Relaxed structures: Im-3m Li(110) on Pm-3m Ni3Si(110)

2 cells of Li(110) on 1 of Ni3Si(110), with [001] along [001]; the film is strained by −0.5% and −0.5% in the plane and +0.2% along its normal. The learned potential PET-MAD placed the film on the substrate, for up to three pairs of terminations. DFT then relaxed up to 6 Å on each side of the interface, with the rest of the substrate held and the rest of the film rigid, and the same atoms of each slab alone.

The interface (Li10Ni15Si5), relaxed in r2SCAN+rVV10:
30
Lattice="3.4579 0 0 0 4.8902 0 0 0 35.84" pbc="T T F"
Ni 3.457 0.004 7.079
Si 0.001 2.448 7.178
Ni 1.729 1.234 8.187
Ni 1.728 3.662 8.187
Si 0.002 0.002 9.443
Ni 3.458 2.447 9.494
Ni 1.728 1.218 10.668
Ni 1.729 3.673 10.668
Ni 0 0 11.888
Si 0 2.445 11.888
Ni 1.729 1.222 13.103
Ni 1.729 3.665 13.102
Ni 3.457 2.443 14.338
Si 0 4.888 14.329
Ni 1.728 1.222 15.539
Ni 1.728 3.665 15.537
Si 0.004 2.438 16.808
Ni 3.457 4.885 16.754
Ni 1.733 1.236 17.944
Ni 1.731 3.631 17.938
Li 0.075 4.864 19.26
Li 3.374 2.422 19.401
Li 2.303 0.828 21.521
Li 1.034 3.299 21.616
Li 0.84 0.785 24.01
Li 2.569 3.231 24.01
Li 2.569 0.772 26.431
Li 0.84 3.217 26.431
Li 0.837 0.786 28.797
Li 2.566 3.231 28.797

The strained slab of Im-3m Li(110) alone (Li10), relaxed in r2SCAN+rVV10:
10
Lattice="3.4579 0 0 0 4.8902 0 0 0 23.04" pbc="T T F"
Li 0.83 0.761 6.745
Li 2.553 3.202 6.729
Li 2.566 0.737 9.111
Li 0.836 3.18 9.103
Li 0.841 0.767 11.524
Li 2.57 3.212 11.524
Li 2.571 0.753 13.945
Li 0.841 3.198 13.945
Li 0.839 0.768 16.311
Li 2.568 3.213 16.311

The interface (Li10Ni15Si5), relaxed in r2SCAN+rVV10:
30
Lattice="3.4579 0 0 0 4.8902 0 0 0 35.84" pbc="T T F"
Ni 1.73 4.085 6.699
Ni 0.001 2.481 7.679
Si 0.001 0.057 7.782
Ni 1.728 1.178 8.809
Ni 1.729 3.602 8.976
Ni 3.457 0.012 10.141
Si 0.002 2.437 10.118
Ni 1.729 1.244 11.32
Ni 1.729 3.684 11.37
Si 0 0 12.562
Ni 0 2.445 12.562
Ni 1.729 1.251 13.823
Ni 1.729 3.696 13.753
Ni 0 0.019 15.021
Si 0 2.43 15.006
Ni 1.729 3.583 16.123
Ni 1.729 1.144 16.38
Si 3.458 0.072 17.42
Ni 0 2.498 17.464
Ni 1.729 3.952 18.427
Li 1.728 1.462 19.137
Li 0 3.688 20
Li 0.001 1.121 21.819
Li 1.729 3.584 22.147
Li 1.729 1.049 24.451
Li 0 3.494 24.451
Li 0.001 1.035 26.872
Li 1.729 3.48 26.872
Li 1.727 1.05 29.238
Li 3.456 3.495 29.238

The interface (Li10Ni15Si5), relaxed in r2SCAN+rVV10:
30
Lattice="3.4579 0 0 0 4.8902 0 0 0 35.84" pbc="T T F"
Ni 1.73 1.194 6.703
Ni 1.731 3.703 6.702
Si 0.003 0.003 7.76
Ni 0.001 2.448 7.843
Ni 1.729 1.224 9.063
Ni 1.73 3.669 9.064
Ni 0 0.001 10.256
Si 0.002 2.446 10.256
Ni 1.729 1.223 11.476
Ni 1.729 3.668 11.476
Si 0 0.001 12.664
Ni 0 2.443 12.701
Ni 1.729 1.231 13.938
Ni 1.729 3.675 13.917
Ni 3.458 0.002 15.11
Si 3.458 2.443 15.107
Ni 1.728 1.21 16.435
Ni 1.728 3.651 16.389
Si 3.457 4.866 17.401
Ni 3.457 2.443 17.557
Li 1.722 3.66 19.121
Li 3.433 1.273 19.735
Li 3.441 3.717 21.826
Li 1.708 1.27 22.179
Li 3.435 1.324 24.523
Li 1.706 3.769 24.523
Li 1.706 1.31 26.943
Li 3.435 3.755 26.943
Li 3.433 1.325 29.309
Li 1.704 3.77 29.309
